Relaxed structures from a DFT study of the (11-22)[1-100] symmetric tilt grain boundary in hcp Zr

They can include metastable forms and reference structures, such as a clean host or a free molecule. Learned potentials proposed many of the starting structures, and made any amorphous part.

One form of the boundary (Zr36), relaxed in r2SCAN:
{"group": "Ibam", "cell": {"a": 5.621, "b": 8.238, "c": 6.091}, "sites": [["Zr", "4a", 0, 0, 0.25], ["Zr", "8j", 0.0888, 0.3228, 0.5]]}

One form of the boundary (Zr40), relaxed in r2SCAN:
{"group": "Pbca", "cell": {"a": 5.621, "b": 6.091, "c": 27.582}, "sites": [["Zr", "8c", 0.1549, 0.0126, 0.229], ["Zr", "8c", 0.1591, 0.0294, 0.9247], ["Zr", "8c", 0.171, 0.5791, 0.1234], ["Zr", "8c", 0.1747, 0.178, 0.5248], ["Zr", "8c", 0.2204, 0.728, 0.8254]]}

One form of the boundary (Zr36), relaxed in r2SCAN:
{"group": "Ibam", "cell": {"a": 5.621, "b": 8.237, "c": 6.091}, "sites": [["Zr", "4b", 0, 0.5, 0.25], ["Zr", "8j", 0.0888, 0.1772, 0.5]]}

One form of the boundary (Zr40), relaxed in r2SCAN:
{"group": "Pbca", "cell": {"a": 5.621, "b": 6.091, "c": 27.58}, "sites": [["Zr", "8c", 0.1549, 0.5128, 0.229], ["Zr", "8c", 0.1591, 0.5293, 0.9247], ["Zr", "8c", 0.171, 0.079, 0.1234], ["Zr", "8c", 0.1746, 0.678, 0.5248], ["Zr", "8c", 0.2205, 0.2279, 0.8254]]}

The cleaved cell (Zr40, net moment 3 μB), relaxed in r2SCAN:
40
Lattice="5.6207 0 0 0 6.0905 0 0 0 40.5825" pbc="T T F"
Zr 3.477 4.295 7.17
Zr 5.561 2.323 7.885
Zr 0.616 5.35 8.126
Zr 3.378 0.356 9.118
Zr 2.175 3.177 9.574
Zr 4.98 3.95 10.494
Zr 0.335 0.885 10.703
Zr 2.387 4.996 12.02
Zr 3.239 1.924 12.16
Zr 0.44 2.802 13.332
Zr 5.058 5.794 13.498
Zr 2.228 0.551 14.791
Zr 3.169 3.595 14.82
Zr 5.098 1.459 16.139
Zr 0.386 4.491 16.194
Zr 3.21 5.367 17.532
Zr 2.254 2.307 17.571
Zr 0.38 0.118 18.917
Zr 5.057 3.166 18.909
Zr 3.188 0.996 20.291
Zr 2.266 4.041 20.291
Zr 0.38 1.873 21.665
Zr 5.057 4.915 21.673
Zr 2.254 5.775 23.011
Zr 3.21 2.714 23.05
Zr 5.098 0.532 24.443
Zr 0.386 3.591 24.389
Zr 2.228 1.44 25.792
Zr 3.169 4.487 25.762
Zr 5.058 2.288 27.084
Zr 0.44 5.28 27.25
Zr 3.239 0.067 28.423
Zr 2.387 3.086 28.562
Zr 0.335 1.107 29.88
Zr 4.98 4.132 30.089
Zr 2.175 4.905 31.009
Zr 3.378 1.636 31.464
Zr 0.616 2.732 32.456
Zr 5.561 5.759 32.698
Zr 3.477 3.787 33.413

The cleaved cell (Zr40, net moment 1.2 μB), relaxed in r2SCAN:
40
Lattice="5.6207 0 0 0 6.0905 0 0 0 40.5825" pbc="T T F"
Zr 0.229 1.565 7.415
Zr 5.387 4.61 7.415
Zr 3.276 0.246 8.668
Zr 2.339 3.291 8.668
Zr 0.461 0.074 9.957
Zr 5.154 3.119 9.957
Zr 2.8 1.667 11.364
Zr 2.816 4.713 11.364
Zr 5.088 0.067 12.853
Zr 0.528 3.112 12.853
Zr 2.268 0.21 14.017
Zr 3.347 3.256 14.017
Zr 5.431 1.585 15.509
Zr 0.184 4.63 15.509
Zr 2.361 2.741 16.919
Zr 3.255 5.787 16.919
Zr 0.506 0.359 18.253
Zr 5.11 3.404 18.253
Zr 3.24 1.278 19.636
Zr 2.376 4.323 19.636
Zr 0.451 2.161 21.016
Zr 5.165 5.206 21.016
Zr 3.286 3.015 22.386
Zr 2.33 6.06 22.386
Zr 5.156 0.819 23.755
Zr 0.46 3.864 23.755
Zr 2.354 1.712 25.128
Zr 3.261 4.757 25.128
Zr 5.14 2.589 26.52
Zr 0.476 5.634 26.52
Zr 3.289 0.378 27.848
Zr 2.327 3.423 27.848
Zr 0.436 1.237 29.268
Zr 5.18 4.283 29.268
Zr 3.299 2.176 30.612
Zr 2.316 5.221 30.612
Zr 0.567 2.924 31.999
Zr 5.049 5.969 31.999
Zr 2.36 0.723 33.168
Zr 3.256 3.769 33.168

The cleaved cell (Zr40, net moment 2.1 μB), relaxed in r2SCAN under constraints:
40
Lattice="5.6207 0 0 0 6.0905 0 0 0 40.5825" pbc="T T F"
Zr 0.439 0.559 7.414
Zr 5.178 3.604 7.414
Zr 2.242 2.757 8.6
Zr 3.375 5.802 8.6
Zr 5.136 2.018 9.965
Zr 0.481 5.063 9.965
Zr 2.385 1.084 11.336
Zr 3.232 4.129 11.336
Zr 5.108 0.179 12.728
Zr 0.509 3.224 12.728
Zr 3.253 2.563 14.054
Zr 2.365 5.609 14.054
Zr 0.165 1.389 15.466
Zr 5.452 4.434 15.466
Zr 2.274 2.968 16.969
Zr 3.343 6.014 16.969
Zr 5.085 2.968 18.125
Zr 0.533 6.014 18.125
Zr 2.975 1.389 19.627
Zr 2.642 4.434 19.627
Zr 0.442 2.563 21.039
Zr 5.175 5.609 21.039
Zr 2.298 0.179 22.366
Zr 3.319 3.224 22.366
Zr 5.196 1.084 23.757
Zr 0.422 4.129 23.757
Zr 2.368 1.979 25.126
Zr 3.25 5.024 25.126
Zr 5.139 2.843 26.522
Zr 0.479 5.889 26.522
Zr 3.283 0.623 27.844
Zr 2.335 3.668 27.844
Zr 0.433 1.495 29.271
Zr 5.185 4.54 29.271
Zr 3.297 2.432 30.614
Zr 2.32 5.478 30.614
Zr 5.048 0.144 32.001
Zr 0.569 3.189 32.001
Zr 2.358 0.978 33.169
Zr 3.259 4.023 33.169

The cleaved cell (Zr40, net moment 1 μB), relaxed in r2SCAN under constraints:
40
Lattice="5.6207 0 0 0 6.0905 0 0 0 40.5825" pbc="T T F"
Zr 0.261 1.731 7.372
Zr 5.361 4.776 7.372
Zr 2.318 0.043 8.654
Zr 3.304 3.088 8.654
Zr 5.125 0.107 9.91
Zr 0.496 3.152 9.91
Zr 2.951 1.673 11.352
Zr 2.67 4.718 11.352
Zr 0.468 0.475 12.794
Zr 5.153 3.52 12.794
Zr 2.296 2.922 14.08
Zr 3.325 5.967 14.08
Zr 5.21 1.965 15.499
Zr 0.411 5.011 15.499
Zr 2.387 1.084 16.866
Zr 3.234 4.129 16.866
Zr 5.11 0.179 18.257
Zr 0.511 3.224 18.257
Zr 3.255 2.563 19.584
Zr 2.367 5.609 19.584
Zr 0.167 1.389 20.996
Zr 5.454 4.434 20.996
Zr 2.276 2.968 22.499
Zr 3.345 6.014 22.499
Zr 5.087 2.968 23.654
Zr 0.535 6.014 23.654
Zr 2.977 1.389 25.157
Zr 2.644 4.434 25.157
Zr 0.444 2.563 26.569
Zr 5.177 5.609 26.569
Zr 2.3 0.179 27.896
Zr 3.321 3.224 27.896
Zr 5.198 1.084 29.287
Zr 0.424 4.129 29.287
Zr 2.328 2.016 30.658
Zr 3.294 5.061 30.658
Zr 5.057 2.756 32.023
Zr 0.564 5.801 32.023
Zr 3.248 0.562 33.211
Zr 2.374 3.607 33.211
